Relaxed crystal structures

La3BiO4Br4 (Pmm2), relaxed in r2SCAN+rVV10:
{"group": "Pmm2", "cell": {"a": 4.089, "b": 8.16, "c": 7.61}, "sites": [["La", "1a", 0, 0, 0], ["La", "2h", 0.5, 0.2494, 0.3295], ["Bi", "1b", 0, 0.5, 0.0209], ["O", "1c", 0.5, 0, 0.1664], ["O", "1d", 0.5, 0.5, 0.1625], ["O", "2g", 0, 0.2585, 0.1654], ["Br", "1a", 0, 0, 0.5183], ["Br", "1b", 0, 0.5, 0.5207], ["Br", "2h", 0.5, 0.2431, 0.803]]}

LaBiNb2O8 (C2), relaxed in r2SCAN+rVV10:
{"group": "I2", "cell": {"a": 5.572, "b": 11.305, "c": 5.117, "beta": 95.21}, "sites": [["La", "2a", 0, 0.6292, 0], ["Bi", "2b", 0, 0.3617, 0.5], ["Nb", "2a", 0, 0.1004, 0], ["Nb", "2b", 0, 0.9008, 0.5], ["O", "4c", 0.2294, 0.0327, 0.7861], ["O", "4c", 0.1457, 0.2083, 0.2428], ["O", "4c", 0.7689, 0.9683, 0.7168], ["O", "4c", 0.8436, 0.7946, 0.2636]]}

NaBiW2O8 (I-4), relaxed in r2SCAN+rVV10:
{"group": "I-4", "cell": {"a": 5.25, "c": 11.314}, "sites": [["Na", "2a", 0, 0, 0], ["Bi", "2c", 0, 0.5, 0.25], ["W", "2b", 0, 0, 0.5], ["W", "2d", 0, 0.5, 0.75], ["O", "8g", 0.1534, 0.2378, 0.4119], ["O", "8g", 0.1586, 0.7398, 0.8351]]}

LaBiTa2O8 (C2), relaxed in r2SCAN+rVV10:
{"group": "I2", "cell": {"a": 5.664, "b": 11.246, "c": 5.066, "beta": 96.67}, "sites": [["La", "2a", 0, 0.631, 0], ["Bi", "2b", 0, 0.3528, 0.5], ["Ta", "2a", 0, 0.0935, 0], ["Ta", "2b", 0, 0.9071, 0.5], ["O", "4c", 0.2207, 0.0335, 0.7672], ["O", "4c", 0.1434, 0.2082, 0.2426], ["O", "4c", 0.7776, 0.9695, 0.7336], ["O", "4c", 0.8452, 0.7944, 0.2657]]}

LaBiTa2O8 (P1), relaxed in r2SCAN+rVV10:
{"group": "P1", "cell": {"a": 3.95, "b": 7.651, "c": 5.574, "alpha": 87.49, "beta": 89.84, "gamma": 105.56}, "sites": [["La", "1a", 0.168, 0.336, 0.179], ["Bi", "1a", 0.8997, 0.653, 0.7097], ["Ta", "1a", 0.4355, 0.8225, 0.238], ["Ta", "1a", 0.5744, 0.1607, 0.7147], ["O", "1a", 0.2783, 0.5902, 0.4591], ["O", "1a", 0.7045, 0.3951, 0.9051], ["O", "1a", 0.3206, 0.6568, 0.978], ["O", "1a", 0.6526, 0.3089, 0.4285], ["O", "1a", 0.4537, 0.9343, 0.5618], ["O", "1a", 0.5221, 0.0541, 0.0629], ["O", "1a", 0.9099, 0.8174, 0.2479], ["O", "1a", 0.0812, 0.1695, 0.7445]]}

Y3BiO4Cl4 (Pmm2), relaxed in r2SCAN+rVV10:
{"group": "Pmm2", "cell": {"a": 3.846, "b": 7.73, "c": 6.96}, "sites": [["Y", "1a", 0, 0, 0], ["Y", "2h", 0.5, 0.246, 0.3365], ["Bi", "1b", 0, 0.5, 1.0031], ["O", "1c", 0.5, 0, 0.1685], ["O", "1d", 0.5, 0.5, 0.1707], ["O", "2g", 0, 0.2516, 0.1682], ["Cl", "1a", 0, 0, 0.5169], ["Cl", "1b", 0, 0.5, 0.52], ["Cl", "2h", 0.5, 0.2289, 0.7946]]}

LaBiTa2O8 (C2), relaxed in r2SCAN+rVV10:
{"group": "C2", "cell": {"a": 11.94, "b": 4.995, "c": 5.548, "beta": 105.67}, "sites": [["Bi", "2a", 0, 0.27, 0], ["La", "2b", 0, 0.7753, 0.5], ["Ta", "4c", 0.2516, 0.2557, 0.7567], ["O", "4c", 0.188, 0.0138, 0.4385], ["O", "4c", 0.8092, 0.9352, 0.0752], ["O", "4c", 0.0959, 0.3861, 0.7091], ["O", "4c", 0.9023, 0.5773, 0.7924]]}

YBiTa2O8 (P2), relaxed in r2SCAN+rVV10:
{"group": "P2", "cell": {"a": 5.172, "b": 5.53, "c": 5.343, "beta": 96.78}, "sites": [["Y", "1a", 0, 0.765, 0], ["Bi", "1b", 0, 0.2158, 0.5], ["Ta", "1c", 0.5, 0.3159, 0], ["Ta", "1d", 0.5, 0.687, 0.5], ["O", "2e", 0.747, 0.0874, 0.1373], ["O", "2e", 0.2491, 0.9073, 0.3539], ["O", "2e", 0.2752, 0.44, 0.2465], ["O", "2e", 0.7228, 0.5741, 0.2444]]}

YBiO2(TeO3) (Cm), relaxed in r2SCAN:
{"group": "Cm", "cell": {"a": 5.576, "b": 5.51, "c": 8.17, "beta": 102.46}, "sites": [["Y", "2a", 0, 0, 0], ["Bi", "2a", 0.3863, 0, 0.6951], ["Te", "2a", 0.6932, 0, 0.3232], ["O", "2a", 0.9928, 0, 0.4823], ["O", "4b", 0.2091, 0.246, 0.8365], ["O", "4b", 0.271, 0.2641, 0.1755]]}

BiBTeO5 (P1), relaxed in r2SCAN+rVV10:
{"group": "P1", "cell": {"a": 4.756, "b": 5.024, "c": 5.558, "alpha": 88.19, "beta": 90.91, "gamma": 121.76}, "sites": [["B", "1a", 0, 0, 0], ["Bi", "1a", 0.6716, 0.3174, 0.2751], ["Te", "1a", 0.3698, 0.6529, 0.7014], ["O", "1a", 0.2477, -0.0332, 0.0922], ["O", "1a", -0.0025, 0.2678, -0.004], ["O", "1a", 0.7286, 0.716, -0.083], ["O", "1a", 0.3395, 0.2974, 0.5831], ["O", "1a", 0.6533, 0.915, 0.4453]]}

LaBiNb2O8 (C2), relaxed in r2SCAN+rVV10:
{"group": "C2", "cell": {"a": 11.829, "b": 5.066, "c": 5.546, "beta": 106.93}, "sites": [["Bi", "2a", 0, 0.27, 0], ["La", "2b", 0, 0.7768, 0.5], ["Nb", "4c", 0.256, 0.2777, 0.7616], ["O", "4c", 0.1837, 0.0245, 0.4264], ["O", "4c", 0.8146, 0.929, 0.0855], ["O", "4c", 0.0966, 0.3847, 0.7117], ["O", "4c", 0.9003, 0.575, 0.7878]]}

LaBiSb2O8 (C2), relaxed in r2SCAN:
{"group": "C2", "cell": {"a": 11.982, "b": 4.967, "c": 5.537, "beta": 106.03}, "sites": [["Bi", "2a", 0, 0.27, 0], ["La", "2b", 0, 0.784, 0.5], ["Sb", "4c", 0.2491, 0.2385, 0.7535], ["O", "4c", 0.1849, 0.0236, 0.4318], ["O", "4c", 0.8131, 0.9333, 0.0795], ["O", "4c", 0.0955, 0.3867, 0.7073], ["O", "4c", 0.9032, 0.5893, 0.7911]]}

KBiW2O8 (C2), relaxed in r2SCAN:
{"group": "C2", "cell": {"a": 12.089, "b": 5.141, "c": 5.587, "beta": 104.54}, "sites": [["Bi", "2a", 0, 0.29, 0], ["K", "2b", 0, 0.8033, 0.5], ["W", "4c", 0.2547, 0.2764, 0.7576], ["O", "4c", 0.2056, 0.012, 0.4457], ["O", "4c", 0.7965, 0.9514, 0.0455], ["O", "4c", 0.1022, 0.3389, 0.7015], ["O", "4c", 0.893, 0.5821, 0.8139]]}

LaBiSb2O8 (C2), relaxed in r2SCAN+rVV10:
{"group": "C2", "cell": {"a": 11.949, "b": 4.944, "c": 5.504, "beta": 106.48}, "sites": [["Bi", "2a", 0, 0.27, 0], ["La", "2b", 0, 0.791, 0.5], ["Sb", "4c", 0.2492, 0.2424, 0.7534], ["O", "4c", 0.1844, 0.0335, 0.4257], ["O", "4c", 0.8133, 0.9314, 0.0854], ["O", "4c", 0.0949, 0.389, 0.7072], ["O", "4c", 0.9035, 0.5929, 0.7903]]}
